CdZn3W4Se16 (P2)

CdZn3W4Se16 was built from MgZn3W4O16 (P2; itself a constructed crystal) by replacing Mg by Cd, then replacing O by Se.

We optimised the atoms and lattice with plane-wave PBEsol in our DFT code, keeping the symmetry. For comparison we relaxed it with the machine-learned potential PET-OMAD-S.

Computing times, on virtual CPUs of a shared AMD EPYC server
Method | k-points | One run
PBEsol (our DFT code) | 3×3×3 | 76 s on 2 CPUs
r2SCAN (VASP) | 3×3×3 | not given
mBEEF (VASP) | 3×3×3 | not given
HSE06 (our DFT code) | 2×2×2 | 68 s on 4 CPUs
PET-OMAD-S | n/a | under 1 s on 1 CPU
One run is the wall time to compute the 24-atom cell from scratch, at fixed geometry with those k-points, plus any analysis of its bands, orbitals and charges, which differs between methods.

Monoclinic, P2 (No. 3), with a = 8.305 Å, b = 7.647 Å, c = 8.522 Å, β = 94.4°
Se 2e (0.037, 0.710, 0.203), 2e (0.039, 0.252, 0.228), 2e (0.212, 0.421, 0.528), 2e (0.211, 0.956, 0.555), 2e (0.698, 0.945, 0.072), 2e (0.710, 0.418, 0.024), 2e (0.456, 0.242, 0.275), 2e (0.461, 0.710, 0.310)
Cd 1a (0, 0.010, 0)
Zn 1d (1/2, 0.032, 1/2), 2e (0.747, 0.632, 0.247)
W 1b (0, 0.160, 1/2), 1c (1/2, 0.157, 0), 2e (0.251, 0.508, 0.253)

Zn has 6 Se at 2.51 to 3.00 Å; Cd has 6 Se at 2.68 to 2.87 Å; W has 6 Se at 2.36 to 2.66 Å.

Property | PBEsol | PET-OMAD-S
Formation energy (eV/atom) | −0.190 | n/a
Volume per atom (Å³) | 22.49 | 22.41
Highest TO phonon at Γ (cm⁻¹) | 269 | 267

It has no band gap in PBEsol. The hybrid PBE0-1/3 in the program VASP has no result, as it ends with partly filled bands, in which exact exchange at long range can trap a run.

At 0 K, PBEsol finds a vibration that is very soft or unstable.